Relaxed structures: P63/mmc Ru(10-11) on Pnma TiSi(210)

7 cells of Ru(10-11) on 2 of TiSi(210), with [10-1-2] along [001]; the film is strained by +3.1% and +2.5% in the plane and −1.8% along its normal. The learned potential PET-MAD placed the film on the substrate, for up to three pairs of terminations. DFT then relaxed up to 6 Å on each side of the interface, with the rest of the substrate held and the rest of the film rigid, and the same atoms of each slab alone.

The interface (Ru84Si40Ti40), relaxed in r2SCAN+rVV10:
164
Lattice="-9.9762 0 0 -4.9881 -9.7399 0 0 0 35.84" pbc="T T F"
Si -9.239 -8.072 6.705
Si -4.251 -8.072 6.705
Si -8.221 -3.202 6.704
Si -3.233 -3.202 6.704
Ti -8.096 -5.707 7.144
Ti -3.108 -5.707 7.144
Ti -9.363 -0.839 7.142
Ti -4.375 -0.839 7.142
Si -10.641 -6.307 7.418
Si -5.653 -6.307 7.418
Si -6.817 -1.437 7.416
Si -1.829 -1.437 7.416
Ti -11.823 -8.601 7.561
Ti -6.835 -8.601 7.561
Ti -10.624 -3.73 7.563
Ti -5.636 -3.73 7.563
Si -9.316 -5.402 9.288
Si -4.328 -5.402 9.288
Si -8.144 -0.532 9.286
Si -3.156 -0.532 9.286
Ti -9.322 -7.963 9.373
Ti -4.334 -7.963 9.373
Ti -8.137 -3.093 9.373
Ti -3.149 -3.093 9.373
Ti -11.856 -5.988 9.884
Ti -6.868 -5.988 9.884
Ti -5.604 -1.117 9.884
Ti -0.616 -1.117 9.884
Si -11.721 -8.537 10.064
Si -6.733 -8.537 10.064
Si -10.726 -3.667 10.064
Si -5.738 -3.667 10.064
Si -13.192 -7.619 11.679
Si -8.204 -7.619 11.679
Si -9.254 -2.749 11.679
Si -4.266 -2.749 11.679
Ti -9.337 -5.315 11.825
Ti -4.349 -5.315 11.825
Ti -8.121 -0.445 11.825
Ti -3.133 -0.445 11.825
Ti -10.616 -8.191 12.317
Ti -5.627 -8.191 12.317
Ti -6.843 -3.321 12.317
Ti -1.855 -3.321 12.317
Si -11.736 -5.896 12.477
Si -6.767 -5.892 12.45
Si -5.702 -1.013 12.48
Si -0.723 -1.014 12.476
Si -8.246 -4.948 14.057
Si -3.214 -4.939 14.062
Si -9.2 -0.086 14.091
Si -4.226 -0.059 14.114
Ti -9.369 -2.635 14.231
Ti -13.07 -7.503 14.298
Ti -8.107 -7.473 14.271
Ti -4.335 -2.611 14.28
Ti -5.621 -5.534 14.723
Si -5.608 -8.081 14.824
Si -6.78 -3.227 14.802
Ti -6.785 -0.638 14.813
Ti -1.814 -0.621 14.84
Si -10.614 -8.066 14.926
Ti -10.661 -5.5 14.853
Si -1.822 -3.194 14.902
Si -8.146 -2.236 16.428
Ti -14.237 -9.721 16.643
Ti -3.303 -4.84 16.559
Ti -8.289 -4.724 16.57
Ti -9.238 -9.677 16.672
Si -3.154 -2.242 16.715
Si -4.275 -7.198 16.811
Ti -6.876 -7.615 16.86
Si -9.319 -7.072 16.882
Ti -5.588 -3.008 16.984
Ti -11.773 -7.912 17.135
Ti -10.587 -2.704 17.121
Si -5.911 -5.41 17.189
Si -11.014 -5.32 17.512
Si -6.599 -0.762 17.505
Si -1.637 -0.234 17.462
Ru -2.859 -3.857 18.794
Ru -7.942 -2.518 18.795
Ru -8.013 -8.226 18.913
Ru -12.934 -6.631 18.902
Ru -7.865 -5.419 18.855
Ru -13.013 -9.393 18.99
Ru -5.277 -8.083 19.019
Ru -3.042 -1.213 18.986
Ru -10.273 -9.466 19.25
Ru -10.206 -6.767 19.225
Ru -10.219 -1.151 19.227
Ru -5.214 -5.271 19.341
Ru -10.151 -3.93 19.259
Ru -5.296 -2.483 19.33
Ru -6.797 -9.483 20.849
Ru -11.807 -8.059 20.898
Ru -6.772 -6.769 20.869
Ru -11.809 -5.288 20.858
Ru -6.844 -3.944 20.858
Ru -1.768 -2.534 20.902
Ru -6.853 -1.119 20.876
Ru -4.142 -6.735 21.231
Ru -9.091 -5.346 21.244
Ru -4.118 -3.877 21.215
Ru -9.095 -2.53 21.241
Ru -14.118 -9.46 21.297
Ru -9.139 -8.109 21.292
Ru -4.146 -1.117 21.303
Ru -10.645 -9.476 22.921
Ru -5.652 -8.082 22.915
Ru -10.63 -6.704 22.914
Ru -5.636 -5.313 22.893
Ru -10.614 -3.92 22.913
Ru -5.635 -2.534 22.913
Ru -0.653 -1.164 22.911
Ru -7.925 -9.488 23.248
Ru -7.926 -6.7 23.243
Ru -2.939 -5.319 23.24
Ru -7.924 -3.931 23.242
Ru -7.935 -1.136 23.246
Ru -12.927 -8.096 23.259
Ru -2.931 -2.534 23.259
Ru -14.452 -9.489 24.904
Ru -9.463 -8.097 24.904
Ru -4.476 -6.706 24.904
Ru -9.463 -5.314 24.904
Ru -4.476 -3.923 24.904
Ru -9.463 -2.532 24.904
Ru -4.476 -1.14 24.904
Ru -11.757 -9.489 25.254
Ru -6.769 -8.097 25.254
Ru -11.757 -6.706 25.254
Ru -6.769 -5.314 25.254
Ru -11.757 -3.923 25.254
Ru -6.769 -2.531 25.254
Ru -1.781 -1.14 25.254
Ru -8.283 -9.49 26.955
Ru -13.271 -8.098 26.955
Ru -8.283 -6.707 26.955
Ru -3.295 -5.316 26.955
Ru -8.283 -3.924 26.955
Ru -3.295 -2.533 26.955
Ru -8.283 -1.141 26.955
Ru -5.594 -9.489 27.289
Ru -10.582 -8.098 27.289
Ru -5.594 -6.707 27.289
Ru -10.582 -5.315 27.289
Ru -5.594 -3.924 27.289
Ru -10.582 -2.532 27.289
Ru -5.594 -1.141 27.289
Ru -12.202 -9.489 28.889
Ru -7.213 -8.097 28.889
Ru -12.202 -6.706 28.889
Ru -7.213 -5.314 28.889
Ru -2.226 -3.923 28.889
Ru -7.213 -2.531 28.889
Ru -2.225 -1.14 28.889
Ru -9.439 -9.488 29.186
Ru -4.451 -8.097 29.186
Ru -9.439 -6.705 29.186
Ru -4.451 -5.314 29.186
Ru -9.439 -3.923 29.186
Ru -4.451 -2.531 29.186
Ru -9.439 -1.14 29.186

The strained slab of P63/mmc Ru(10-11) alone (Ru84), relaxed in r2SCAN+rVV10:
84
Lattice="-9.9762 0 0 -4.9881 -9.7399 0 0 0 24" pbc="T T F"
Ru -12.937 -9.517 6.908
Ru -7.949 -8.126 6.908
Ru -12.937 -6.735 6.908
Ru -7.949 -5.343 6.907
Ru -2.96 -3.951 6.907
Ru -7.949 -2.56 6.908
Ru -2.96 -1.169 6.908
Ru -10.172 -9.517 7.2
Ru -5.185 -8.125 7.2
Ru -10.173 -6.734 7.2
Ru -5.184 -5.342 7.2
Ru -10.172 -3.951 7.2
Ru -5.185 -2.559 7.2
Ru -10.173 -1.168 7.2
Ru -6.796 -9.521 8.785
Ru -11.784 -8.129 8.784
Ru -6.796 -6.737 8.784
Ru -11.784 -5.346 8.785
Ru -6.796 -3.955 8.784
Ru -1.808 -2.563 8.785
Ru -6.796 -1.171 8.784
Ru -14.08 -9.519 9.126
Ru -9.092 -8.127 9.126
Ru -4.104 -6.737 9.126
Ru -9.092 -5.346 9.126
Ru -4.104 -3.953 9.126
Ru -9.092 -2.562 9.126
Ru -4.104 -1.171 9.126
Ru -10.597 -9.517 10.829
Ru -5.609 -8.126 10.829
Ru -10.598 -6.734 10.829
Ru -5.609 -5.343 10.829
Ru -10.597 -3.952 10.829
Ru -5.609 -2.56 10.829
Ru -0.621 -1.168 10.829
Ru -7.906 -9.517 11.177
Ru -12.894 -8.125 11.177
Ru -7.906 -6.734 11.177
Ru -2.918 -5.342 11.178
Ru -7.906 -3.951 11.177
Ru -2.918 -2.56 11.178
Ru -7.906 -1.168 11.177
Ru -14.43 -9.512 12.816
Ru -9.442 -8.121 12.816
Ru -4.454 -6.729 12.816
Ru -9.442 -5.338 12.816
Ru -4.454 -3.946 12.816
Ru -9.442 -2.555 12.816
Ru -4.454 -1.163 12.816
Ru -11.735 -9.512 13.166
Ru -6.747 -8.12 13.166
Ru -11.735 -6.729 13.166
Ru -6.747 -5.338 13.166
Ru -11.735 -3.946 13.166
Ru -6.747 -2.555 13.166
Ru -1.759 -1.163 13.166
Ru -8.262 -9.513 14.866
Ru -13.25 -8.122 14.866
Ru -8.262 -6.73 14.866
Ru -3.273 -5.339 14.866
Ru -8.262 -3.948 14.866
Ru -3.273 -2.556 14.866
Ru -8.262 -1.165 14.866
Ru -5.572 -9.513 15.201
Ru -10.56 -8.121 15.201
Ru -5.572 -6.73 15.201
Ru -10.56 -5.338 15.201
Ru -5.572 -3.947 15.201
Ru -10.56 -2.556 15.201
Ru -5.572 -1.164 15.201
Ru -12.18 -9.512 16.8
Ru -7.192 -8.12 16.8
Ru -12.18 -6.729 16.8
Ru -7.192 -5.338 16.8
Ru -2.204 -3.946 16.8
Ru -7.192 -2.555 16.8
Ru -2.204 -1.163 16.8
Ru -9.418 -9.512 17.098
Ru -4.429 -8.12 17.098
Ru -9.418 -6.729 17.098
Ru -4.429 -5.337 17.098
Ru -9.418 -3.946 17.098
Ru -4.429 -2.554 17.098
Ru -9.418 -1.163 17.098
